Relaxed crystal structures

RbPbF3 (Cmcm), relaxed in r2SCAN+rVV10:
{"group": "Cmcm", "cell": {"a": 3.688, "b": 12.047, "c": 8.857}, "sites": [["Rb", "4c", 0, 0.2522, 0.25], ["Pb", "4a", 0, 0, 0], ["F", "4c", 0, 0.9228, 0.25], ["F", "8f", 0, 0.3687, 0.555]]}

PbHfO3 (Cmcm), relaxed in r2SCAN+rVV10:
{"group": "Cmcm", "cell": {"a": 3.221, "b": 10.969, "c": 7.912}, "sites": [["Pb", "4c", 0, 0.2713, 0.25], ["Hf", "4a", 0, 0, 0], ["O", "4c", 0, 0.9383, 0.25], ["O", "8f", 0, 0.3796, 0.5394]]}

NaPbF3 (Cmcm), relaxed in r2SCAN+rVV10:
{"group": "Cmcm", "cell": {"a": 3.511, "b": 10.813, "c": 7.715}, "sites": [["Pb", "4c", 0, 0.2564, 0.25], ["Na", "4a", 0, 0, 0], ["F", "4c", 0, 0.9069, 0.25], ["F", "8f", 0, 0.3578, 0.5456]]}

LiPbF3 (Cmcm), relaxed in r2SCAN+rVV10:
{"group": "Cmcm", "cell": {"a": 3.369, "b": 9.882, "c": 7.589}, "sites": [["Pb", "4c", 0, 0.2597, 0.25], ["Li", "4a", 0, 0, 0], ["F", "4c", 0, 0.9398, 0.25], ["F", "8f", 0, 0.367, 0.5444]]}

PbScO2F (Cmcm), relaxed in r2SCAN+rVV10:
{"group": "Cmcm", "cell": {"a": 3.1, "b": 11.334, "c": 7.853}, "sites": [["Pb", "4c", 0, 0.2312, 0.25], ["Sc", "4a", 0, 0, 0], ["F", "4c", 0, 0.9401, 0.25], ["O", "8f", 0, 0.3822, 0.5596]]}

SrScO2F (Cmcm), relaxed in r2SCAN+rVV10:
{"group": "Cmcm", "cell": {"a": 3.126, "b": 10.872, "c": 7.79}, "sites": [["Sr", "4c", 0, 0.2452, 0.25], ["Sc", "4a", 0, 0, 0], ["F", "4c", 0, 0.926, 0.25], ["O", "8f", 0, 0.3774, 0.5537]]}

PbCdOF2 (Cmcm), relaxed in r2SCAN+rVV10:
{"group": "Cmcm", "cell": {"a": 3.593, "b": 10.961, "c": 7.83}, "sites": [["Pb", "4c", 0, 0.2793, 0.25], ["Cd", "4a", 0, 0, 0], ["O", "4c", 0, 0.9145, 0.25], ["F", "8f", 0, 0.3643, 0.5403]]}

PbZnOF2 (Cmcm), relaxed in r2SCAN+rVV10:
{"group": "Cmcm", "cell": {"a": 3.462, "b": 10.817, "c": 7.305}, "sites": [["Pb", "4c", 0, 0.2874, 0.25], ["Zn", "4a", 0, 0, 0], ["O", "4c", 0, 0.9316, 0.25], ["F", "8f", 0, 0.3781, 0.5484]]}

SrZnOF2 (Cmcm), relaxed in r2SCAN+rVV10:
{"group": "Cmcm", "cell": {"a": 3.527, "b": 10.243, "c": 7.152}, "sites": [["Sr", "4c", 0, 0.2664, 0.25], ["Zn", "4a", 0, 0, 0], ["O", "4c", 0, 0.9412, 0.25], ["F", "8f", 0, 0.3542, 0.5614]]}

KPbF3 (Cmcm), relaxed in r2SCAN+rVV10:
{"group": "Cmcm", "cell": {"a": 3.615, "b": 11.755, "c": 8.647}, "sites": [["K", "4c", 0, 0.2514, 0.25], ["Pb", "4a", 0, 0, 0], ["F", "4c", 0, 0.9108, 0.25], ["F", "8f", 0, 0.3647, 0.5637]]}

NaPbF3 (Cmcm), relaxed in r2SCAN:
{"group": "Cmcm", "cell": {"a": 3.535, "b": 10.957, "c": 7.721}, "sites": [["Pb", "4c", 0, 0.2577, 0.25], ["Na", "4a", 0, 0, 0], ["F", "4c", 0, 0.9054, 0.25], ["F", "8f", 0, 0.3576, 0.5453]]}
